Relaxed structures from a DFT study of a free-standing (011) film of 8 cation layers cut from polar orthorhombic (Pca21) ZrO2; polar axis c, with 3 HCl taken up on each face per 38 Å² cell

They can include metastable forms, forms that only their symmetry keeps from distorting, and reference structures, such as a clean host or a free molecule. Many lattices were held, and may come from another functional. Learned potentials proposed many of the starting structures, and made any amorphous part.

A film (6 Cl, 6 H, 32 O and 16 Zr atoms), relaxed in r2SCAN+rVV10:
60
Lattice="5.2732 0 0 0 7.1749 0 0 0 32.6" pbc="T T F"
Cl 0.986 0.598 7.015
H 0.673 1.942 7.165
Cl 0.258 3.648 7.488
Cl 3.642 6.44 8.128
H 3.527 1.765 8.715
H 3.44 4.88 9.21
O 4.069 1.763 9.517
Zr 0.238 0.027 9.686
O 1.39 1.734 9.763
Zr 0.241 3.428 10.021
O 0.992 5.333 9.992
O 3.575 4.377 10.051
O 4.118 6.978 11.251
Zr 2.829 1.693 11.371
O 1.45 0.062 11.574
Zr 2.513 5.431 11.594
O 4.563 2.796 11.754
O 1.731 3.432 11.752
O 3.825 5.122 13.167
Zr 5.14 7.089 13.232
O 3.347 1.124 13.343
O 1.194 5.391 13.316
Zr 0.18 3.547 13.474
O 0.788 1.591 13.785
O 4.185 3.337 15.082
O 1.606 3.537 15.101
Zr 2.815 5.259 15.104
O 4.509 6.656 15.125
Zr 2.543 1.649 15.185
O 1.817 6.933 15.494
O 3.74 1.471 16.894
O 1.099 1.699 16.946
Zr 5.191 3.376 16.942
O 3.641 5.093 16.966
Zr 0.121 6.962 17.02
O 0.982 5.065 17.172
O 1.723 6.979 18.53
Zr 2.705 1.573 18.741
O 4.224 3.277 18.693
Zr 2.605 5.136 18.755
O 4.275 6.937 18.835
O 1.595 3.316 19.019
O 1.096 1.345 20.608
O 3.759 1.719 20.591
Zr 0.007 3.321 20.592
O 3.76 4.935 20.563
O 1.111 5.329 20.566
Zr 5.035 6.923 20.744
O 1.393 3.341 22.155
O 3.613 6.912 22.161
Zr 2.476 1.553 22.278
Zr 2.484 5.108 22.252
O 3.978 3.344 22.543
O 1.068 6.902 22.628
H 4.391 3.333 23.433
H 0.752 6.903 23.544
Cl 2.587 1.462 24.657
Cl 2.532 5.183 24.672
H 1.013 3.825 25.419
Cl 5.142 3.233 25.585

A film (6 Cl, 6 H, 32 O and 16 Zr atoms), relaxed in r2SCAN+rVV10:
60
Lattice="5.2732 0 0 0 7.1749 0 0 0 32" pbc="T T F"
H 2.388 0.797 6.987
O 3.028 1.576 6.983
H 2.387 2.355 6.987
Cl 0.721 3.436 7.069
Cl 0.729 6.883 7.075
H 3.529 1.575 7.885
Cl 3.649 5.153 8.753
O 4.226 1.572 9.277
O 1.524 1.581 9.411
Zr 0.353 3.269 9.517
Zr 0.357 7.057 9.522
O 1.043 5.16 9.812
Zr 2.974 1.573 10.944
O 4.297 3.427 11.138
O 4.294 6.888 11.134
O 1.701 3.246 11.287
Zr 2.622 5.166 11.26
O 1.706 7.078 11.266
O 3.655 1.559 12.928
O 1.081 5.173 12.889
Zr 0.032 3.36 13.015
O 3.71 5.165 13.028
Zr 5.272 6.96 13.034
O 0.945 1.563 13.218
Zr 2.616 1.57 14.73
O 1.598 3.415 14.748
O 4.21 3.344 14.777
Zr 2.662 5.172 14.815
O 1.592 6.911 14.826
O 4.241 6.966 14.8
Zr 5.237 3.352 16.55
O 3.658 1.546 16.574
O 1.031 1.62 16.557
O 1.032 5.102 16.625
O 3.684 5.189 16.593
Zr 0.025 6.957 16.636
O 1.691 6.963 18.137
O 4.205 3.359 18.319
Zr 2.645 1.571 18.362
Zr 2.607 5.159 18.372
O 1.546 3.349 18.53
O 4.233 6.96 18.454
Zr 0.002 3.348 20.121
O 0.996 5.351 20.141
O 0.991 1.367 20.179
O 3.675 1.732 20.229
O 3.664 5.001 20.218
Zr 4.919 6.953 20.391
O 1.618 3.363 21.532
Zr 2.307 1.489 21.919
Zr 2.318 5.217 21.878
O 3.525 6.949 21.863
O 0.938 6.918 22.204
Cl 4.317 3.393 22.607
H 0.402 6.916 23.12
Cl 2.076 1.669 24.286
Cl 2.233 5.154 24.334
H 4.108 6.426 24.399
O 4.929 6.948 24.35
H 0.257 6.592 25.017
